Relaxed structures from a DFT study of SiH3SiHSiH3 adsorbed on Ni/Si-terminated NiSi(111) precovered with 2.6 Si per nm²

They can include metastable forms and reference structures, such as a clean host or a free molecule. Learned potentials proposed many of the starting structures, and made any amorphous part.

A slab (H7Ni42Si54), relaxed in rev-vdW-DF2 with the first 51 atoms held:
103
Lattice="12.2077 0 0 -3.6401 9.4845 0 0 0 27.5" pbc="T T F"
Si 10.925 0.632 6
Si 5.643 3.794 6
Si 0.36 6.955 6
Ni 10.224 2.833 6.214
Ni 4.942 5.995 6.214
Ni -0.341 9.156 6.214
Si 5.426 0.475 6.349
Si 0.144 3.637 6.349
Si 7.069 6.798 6.349
Si 1.746 1.488 6.425
Si 8.671 4.65 6.425
Si 3.389 7.811 6.425
Ni 3.874 2.291 6.56
Ni -1.409 5.453 6.56
Ni 5.516 8.614 6.56
Si 8.455 1.331 6.774
Si 3.172 4.492 6.774
Si -2.11 7.654 6.774
Ni 6.365 2.25 7.511
Ni 1.083 5.412 7.511
Ni 8.008 8.573 7.511
Ni -0.119 1.743 7.78
Ni 6.806 4.905 7.78
Ni 1.523 8.066 7.78
Si 9.998 2.662 8.517
Si 4.716 5.824 8.517
Si -0.567 8.985 8.517
Ni 2.372 1.702 8.731
Ni 9.297 4.863 8.731
Ni 4.015 8.025 8.731
Si 6.102 0.357 8.942
Si 4.499 2.505 8.866
Si 0.82 3.518 8.942
Si -0.783 5.667 8.866
Si 7.745 6.68 8.942
Si 6.142 8.828 8.866
Ni 8.229 1.16 9.077
Ni 2.947 4.321 9.077
Ni -2.336 7.483 9.077
Si 0.603 0.2 9.291
Si 7.528 3.361 9.291
Si 2.246 6.522 9.291
Ni 10.721 1.119 10.028
Ni 5.438 4.28 10.028
Ni 0.156 7.441 10.028
Ni 4.236 0.612 10.296
Ni -1.046 3.773 10.296
Ni 5.879 6.934 10.296
Si 2.147 1.531 11.033
Si 9.072 4.692 11.033
Si 3.789 7.854 11.033
Ni 6.736 0.563 11.218
Ni 1.45 3.732 11.22
Ni 8.364 6.881 11.261
Si 8.867 1.36 11.408
Si 3.575 4.521 11.359
Si -0.099 5.549 11.444
Si -1.698 7.685 11.437
Si 6.817 8.705 11.436
Si 5.187 2.38 11.472
Ni 0.38 0.016 11.605
Ni 7.302 3.175 11.609
Ni 2.028 6.355 11.615
Si -0.302 2.229 11.793
Si 1.331 8.566 11.812
Si 6.612 5.38 11.855
Ni 9.813 3.15 12.508
Ni 4.521 6.293 12.523
Ni 2.857 0.006 12.569
Ni 3.311 2.566 12.818
Ni -1.965 5.724 12.812
Ni 4.936 8.916 12.79
Si 1.26 3.539 13.538
Si 6.556 0.4 13.57
Si 8.166 6.681 13.6
Ni 0.443 5.67 13.723
Ni 7.34 8.822 13.722
Ni 5.712 2.555 13.858
Si 7.927 3.002 13.929
Si 4.162 4.406 13.863
Si 9.58 1.22 14.004
Ni -0.438 1.841 14.004
Si 2.587 6.257 13.999
Si -0.981 7.522 14.03
Ni 1.172 8.214 14.03
Si -2.706 9.22 13.981
Ni 6.347 5.101 14.158
Si -1.08 4.052 14.324
Si 5.72 7.338 14.312
Si 4.178 0.913 14.396
Si 1.976 1.67 14.833
Si 8.977 4.893 14.952
Si 3.583 8.165 15.083
Si 5.637 3.581 15.945
H 6.32 5.052 15.867
H 2.405 3.882 16.571
H 8.37 2.123 16.97
Si 3.723 4.191 17.21
Si 7.013 2.452 17.501
H 3.795 5.66 17.483
H 6.282 1.184 17.809
H 3.781 3.448 18.51
H 7.143 3.258 18.754

A slab (H7Ni42Si54), relaxed in rev-vdW-DF2 with the first 51 atoms held:
103
Lattice="12.2077 0 0 -3.6401 9.4845 0 0 0 27.5" pbc="T T F"
Si 10.925 0.632 6
Si 5.643 3.794 6
Si 0.36 6.955 6
Ni 10.224 2.833 6.214
Ni 4.942 5.995 6.214
Ni -0.341 9.156 6.214
Si 5.426 0.475 6.349
Si 0.144 3.637 6.349
Si 7.069 6.798 6.349
Si 1.746 1.488 6.425
Si 8.671 4.65 6.425
Si 3.389 7.811 6.425
Ni 3.874 2.291 6.56
Ni -1.409 5.453 6.56
Ni 5.516 8.614 6.56
Si 8.455 1.331 6.774
Si 3.172 4.492 6.774
Si -2.11 7.654 6.774
Ni 6.365 2.25 7.511
Ni 1.083 5.412 7.511
Ni 8.008 8.573 7.511
Ni -0.119 1.743 7.78
Ni 6.806 4.905 7.78
Ni 1.523 8.066 7.78
Si 9.998 2.662 8.517
Si 4.716 5.824 8.517
Si -0.567 8.985 8.517
Ni 2.372 1.702 8.731
Ni 9.297 4.863 8.731
Ni 4.015 8.025 8.731
Si 6.102 0.357 8.942
Si 4.499 2.505 8.866
Si 0.82 3.518 8.942
Si -0.783 5.667 8.866
Si 7.745 6.68 8.942
Si 6.142 8.828 8.866
Ni 8.229 1.16 9.077
Ni 2.947 4.321 9.077
Ni -2.336 7.483 9.077
Si 0.603 0.2 9.291
Si 7.528 3.361 9.291
Si 2.246 6.522 9.291
Ni 10.721 1.119 10.028
Ni 5.438 4.28 10.028
Ni 0.156 7.441 10.028
Ni 4.236 0.612 10.296
Ni -1.046 3.773 10.296
Ni 5.879 6.934 10.296
Si 2.147 1.531 11.033
Si 9.072 4.692 11.033
Si 3.789 7.854 11.033
Ni 6.747 0.559 11.199
Ni 1.446 3.73 11.23
Ni 8.38 6.893 11.236
Si 8.872 1.357 11.44
Si 5.183 2.373 11.449
Si 3.57 4.487 11.4
Si -0.092 5.549 11.446
Si -1.695 7.681 11.432
Si 6.809 8.698 11.473
Ni 0.379 0.02 11.608
Ni 7.309 3.178 11.604
Ni 2.032 6.361 11.631
Si -0.316 2.231 11.799
Si 6.64 5.39 11.787
Si 1.323 8.56 11.785
Ni 4.541 6.253 12.442
Ni 9.779 3.157 12.561
Ni -0.784 9.478 12.56
Ni 3.314 2.574 12.823
Ni -1.954 5.724 12.813
Ni 4.95 8.886 12.883
Si 6.511 0.382 13.48
Si 1.265 3.506 13.559
Si 8.182 6.671 13.569
Ni 5.703 2.495 13.735
Ni 0.456 5.644 13.729
Ni 7.349 8.789 13.744
Si 9.587 1.209 14.036
Ni -0.443 1.826 14.001
Si 7.869 2.944 14.005
Si 4.303 4.389 14.006
Ni 6.48 4.98 13.989
Si 2.629 6.134 14.013
Si -0.965 7.516 14.027
Ni 1.21 8.161 13.988
Si -2.694 9.247 13.995
Si -1.084 4.041 14.339
Si 5.771 7.157 14.306
Si 4.183 0.88 14.357
Si 2.002 1.691 14.915
Si 8.951 4.864 14.91
Si 3.623 8.101 14.91
H 6.848 1.023 16.98
Si 3.553 9.049 17.064
H 6.728 9.345 17.254
H 0.505 8.282 17.622
H 2.026 6.392 17.816
H 5.901 7.228 18.123
Si 1.839 7.842 18.127
Si 5.649 8.7 18.062
H 5.672 9.256 19.449
H 1.894 8.029 19.609

A slab (H7Ni42Si54), relaxed in rev-vdW-DF2 with the first 51 atoms held:
103
Lattice="12.2077 0 0 -3.6401 9.4845 0 0 0 27.5" pbc="T T F"
Si 10.925 0.632 6
Si 5.643 3.794 6
Si 0.36 6.955 6
Ni 10.224 2.833 6.214
Ni 4.942 5.995 6.214
Ni -0.341 9.156 6.214
Si 5.426 0.475 6.349
Si 0.144 3.637 6.349
Si 7.069 6.798 6.349
Si 1.746 1.488 6.425
Si 8.671 4.65 6.425
Si 3.389 7.811 6.425
Ni 3.874 2.291 6.56
Ni -1.409 5.453 6.56
Ni 5.516 8.614 6.56
Si 8.455 1.331 6.774
Si 3.172 4.492 6.774
Si -2.11 7.654 6.774
Ni 6.365 2.25 7.511
Ni 1.083 5.412 7.511
Ni 8.008 8.573 7.511
Ni -0.119 1.743 7.78
Ni 6.806 4.905 7.78
Ni 1.523 8.066 7.78
Si 9.998 2.662 8.517
Si 4.716 5.824 8.517
Si -0.567 8.985 8.517
Ni 2.372 1.702 8.731
Ni 9.297 4.863 8.731
Ni 4.015 8.025 8.731
Si 6.102 0.357 8.942
Si 4.499 2.505 8.866
Si 0.82 3.518 8.942
Si -0.783 5.667 8.866
Si 7.745 6.68 8.942
Si 6.142 8.828 8.866
Ni 8.229 1.16 9.077
Ni 2.947 4.321 9.077
Ni -2.336 7.483 9.077
Si 0.603 0.2 9.291
Si 7.528 3.361 9.291
Si 2.246 6.522 9.291
Ni 10.721 1.119 10.028
Ni 5.438 4.28 10.028
Ni 0.156 7.441 10.028
Ni 4.236 0.612 10.296
Ni -1.046 3.773 10.296
Ni 5.879 6.934 10.296
Si 2.147 1.531 11.033
Si 9.072 4.692 11.033
Si 3.789 7.854 11.033
Ni 6.728 0.569 11.229
Ni 1.455 3.731 11.236
Ni 8.388 6.882 11.206
Si 8.851 1.323 11.4
Si 5.191 2.387 11.447
Si 3.587 4.516 11.432
Si -1.694 7.676 11.438
Si 6.825 8.696 11.447
Si -0.115 5.535 11.472
Ni 0.385 0.015 11.603
Ni 7.315 3.2 11.632
Ni 2.021 6.342 11.606
Si -0.284 2.228 11.786
Si 6.605 5.399 11.793
Si 1.331 8.553 11.796
Ni 9.821 3.088 12.437
Ni 4.498 6.313 12.552
Ni -0.781 9.475 12.553
Ni 3.33 2.56 12.815
Ni 4.958 8.895 12.824
Ni -1.974 5.721 12.883
Si 8.16 6.702 13.492
Si 6.55 0.344 13.56
Si 1.26 3.507 13.573
Ni 5.743 2.481 13.73
Ni 0.425 5.625 13.742
Ni 7.349 8.812 13.731
Si 9.59 1.225 14.011
Ni -0.441 1.813 13.985
Si 7.919 2.974 14.016
Si 4.323 4.355 14.029
Ni 6.503 4.994 14.002
Si 2.591 6.085 13.991
Si -0.977 7.53 14.031
Ni 1.201 8.147 13.996
Si -2.69 9.27 13.995
Si 4.198 0.878 14.334
Si -1.157 3.985 14.292
Si 5.82 7.197 14.344
Si 2.025 1.703 14.922
Si 8.916 4.95 14.93
Si 3.643 8.014 14.918
H 8.552 8.971 17.003
H 0.052 5.136 17.122
Si 9.104 5.831 17.119
H -0.395 7.519 17.338
H 6.483 7.718 17.304
Si -0.851 6.155 17.74
Si 7.928 7.79 17.673
H 8.568 4.713 17.97
H -0.771 6.04 19.229
H 8.041 7.968 19.155

A slab (H7Ni42Si54), relaxed in rev-vdW-DF2 with the first 51 atoms held:
103
Lattice="12.2077 0 0 -3.6401 9.4845 0 0 0 27.5" pbc="T T F"
Si 10.925 0.632 6
Si 5.643 3.794 6
Si 0.36 6.955 6
Ni 10.224 2.833 6.214
Ni 4.942 5.995 6.214
Ni -0.341 9.156 6.214
Si 5.426 0.475 6.349
Si 0.144 3.637 6.349
Si 7.069 6.798 6.349
Si 1.746 1.488 6.425
Si 8.671 4.65 6.425
Si 3.389 7.811 6.425
Ni 3.874 2.291 6.56
Ni -1.409 5.453 6.56
Ni 5.516 8.614 6.56
Si 8.455 1.331 6.774
Si 3.172 4.492 6.774
Si -2.11 7.654 6.774
Ni 6.365 2.25 7.511
Ni 1.083 5.412 7.511
Ni 8.008 8.573 7.511
Ni -0.119 1.743 7.78
Ni 6.806 4.905 7.78
Ni 1.523 8.066 7.78
Si 9.998 2.662 8.517
Si 4.716 5.824 8.517
Si -0.567 8.985 8.517
Ni 2.372 1.702 8.731
Ni 9.297 4.863 8.731
Ni 4.015 8.025 8.731
Si 6.102 0.357 8.942
Si 4.499 2.505 8.866
Si 0.82 3.518 8.942
Si -0.783 5.667 8.866
Si 7.745 6.68 8.942
Si 6.142 8.828 8.866
Ni 8.229 1.16 9.077
Ni 2.947 4.321 9.077
Ni -2.336 7.483 9.077
Si 0.603 0.2 9.291
Si 7.528 3.361 9.291
Si 2.246 6.522 9.291
Ni 10.721 1.119 10.028
Ni 5.438 4.28 10.028
Ni 0.156 7.441 10.028
Ni 4.236 0.612 10.296
Ni -1.046 3.773 10.296
Ni 5.879 6.934 10.296
Si 2.147 1.531 11.033
Si 9.072 4.692 11.033
Si 3.789 7.854 11.033
Ni 6.747 0.559 11.199
Ni 1.446 3.73 11.23
Ni 8.38 6.893 11.236
Si 8.872 1.357 11.44
Si 5.183 2.373 11.449
Si 3.57 4.487 11.4
Si -0.092 5.549 11.446
Si -1.695 7.681 11.432
Si 6.809 8.698 11.473
Ni 0.379 0.02 11.608
Ni 7.309 3.178 11.604
Ni 2.032 6.361 11.631
Si -0.316 2.231 11.8
Si 6.64 5.39 11.787
Si 1.323 8.56 11.785
Ni 4.541 6.253 12.442
Ni 9.779 3.157 12.561
Ni -0.784 9.478 12.56
Ni 3.314 2.574 12.823
Ni -1.954 5.724 12.813
Ni 4.95 8.886 12.884
Si 6.511 0.382 13.48
Si 1.265 3.507 13.559
Si 8.182 6.672 13.568
Ni 5.703 2.495 13.735
Ni 0.455 5.644 13.729
Ni 7.349 8.79 13.745
Si 9.587 1.209 14.037
Ni -0.443 1.826 14.001
Si 7.869 2.943 14.004
Si 4.303 4.389 14.006
Ni 6.481 4.98 13.989
Si 2.629 6.134 14.013
Si -0.965 7.516 14.026
Ni 1.209 8.161 13.987
Si -2.694 9.248 13.995
Si -1.084 4.041 14.339
Si 5.771 7.157 14.306
Si 4.182 0.881 14.357
Si 2.001 1.692 14.915
Si 8.951 4.864 14.909
Si 3.623 8.101 14.91
H 6.86 1.027 16.977
Si 3.546 9.048 17.064
H 6.721 9.31 17.279
H 0.482 8.335 17.609
H 1.966 6.414 17.795
H 5.866 7.201 18.142
Si 1.806 7.866 18.114
Si 5.63 8.675 18.078
H 5.647 9.232 19.465
H 1.86 8.043 19.597

A slab (H7Ni42Si54), relaxed in rev-vdW-DF2 with the first 51 atoms held:
103
Lattice="12.2077 0 0 -3.6401 9.4845 0 0 0 27.5" pbc="T T F"
Si 10.925 0.632 6
Si 5.643 3.794 6
Si 0.36 6.955 6
Ni 10.224 2.833 6.214
Ni 4.942 5.995 6.214
Ni -0.341 9.156 6.214
Si 5.426 0.475 6.349
Si 0.144 3.637 6.349
Si 7.069 6.798 6.349
Si 1.746 1.488 6.425
Si 8.671 4.65 6.425
Si 3.389 7.811 6.425
Ni 3.874 2.291 6.56
Ni -1.409 5.453 6.56
Ni 5.516 8.614 6.56
Si 8.455 1.331 6.774
Si 3.172 4.492 6.774
Si -2.11 7.654 6.774
Ni 6.365 2.25 7.511
Ni 1.083 5.412 7.511
Ni 8.008 8.573 7.511
Ni -0.119 1.743 7.78
Ni 6.806 4.905 7.78
Ni 1.523 8.066 7.78
Si 9.998 2.662 8.517
Si 4.716 5.824 8.517
Si -0.567 8.985 8.517
Ni 2.372 1.702 8.731
Ni 9.297 4.863 8.731
Ni 4.015 8.025 8.731
Si 6.102 0.357 8.942
Si 4.499 2.505 8.866
Si 0.82 3.518 8.942
Si -0.783 5.667 8.866
Si 7.745 6.68 8.942
Si 6.142 8.828 8.866
Ni 8.229 1.16 9.077
Ni 2.947 4.321 9.077
Ni -2.336 7.483 9.077
Si 0.603 0.2 9.291
Si 7.528 3.361 9.291
Si 2.246 6.522 9.291
Ni 10.721 1.119 10.028
Ni 5.438 4.28 10.028
Ni 0.156 7.441 10.028
Ni 4.236 0.612 10.296
Ni -1.046 3.773 10.296
Ni 5.879 6.934 10.296
Si 2.147 1.531 11.033
Si 9.072 4.692 11.033
Si 3.789 7.854 11.033
Ni 6.733 0.57 11.22
Ni 8.378 6.886 11.218
Ni 1.439 3.72 11.261
Si 8.857 1.359 11.359
Si 5.184 2.388 11.445
Si 3.585 4.523 11.437
Si -0.109 5.543 11.436
Si -1.698 7.683 11.408
Si 6.83 8.703 11.472
Ni 0.377 0.014 11.608
Ni 7.31 3.194 11.615
Ni 2.023 6.339 11.605
Si 6.614 5.405 11.812
Si 1.341 8.553 11.793
Si -0.314 2.219 11.855
Ni 9.803 3.132 12.522
Ni -0.752 9.473 12.508
Ni 4.499 6.329 12.569
Ni 3.318 2.563 12.812
Ni -1.989 5.755 12.789
Ni 4.953 8.889 12.818
Si 6.542 0.378 13.539
Si 1.241 3.519 13.6
Si 8.198 6.724 13.57
Ni 5.726 2.509 13.723
Ni 0.414 5.661 13.722
Si 9.444 1.245 13.863
Ni 7.354 8.878 13.858
Si -2.638 9.325 13.929
Si 7.87 3.097 13.999
Si 4.302 4.36 14.03
Ni 6.454 5.053 14.03
Si 2.576 6.058 13.981
Si -0.985 7.543 14.003
Ni 1.204 8.164 14.004
Ni -0.579 1.941 14.157
Si 4.202 0.891 14.324
Si -1.207 4.178 14.312
Si 5.821 7.237 14.397
Si 3.618 7.992 14.833
Si 2.052 1.732 14.952
Si 8.865 5.005 15.085
Si 10.921 0.421 15.945
H -0.606 1.894 15.864
H 7.69 0.714 16.576
H -2.201 8.426 16.963
Si 9.008 1.032 17.211
H 9.074 2.504 17.473
Si 8.662 8.787 17.505
H 7.916 7.537 17.848
H 9.072 0.299 18.516
H 0.254 0.132 18.739
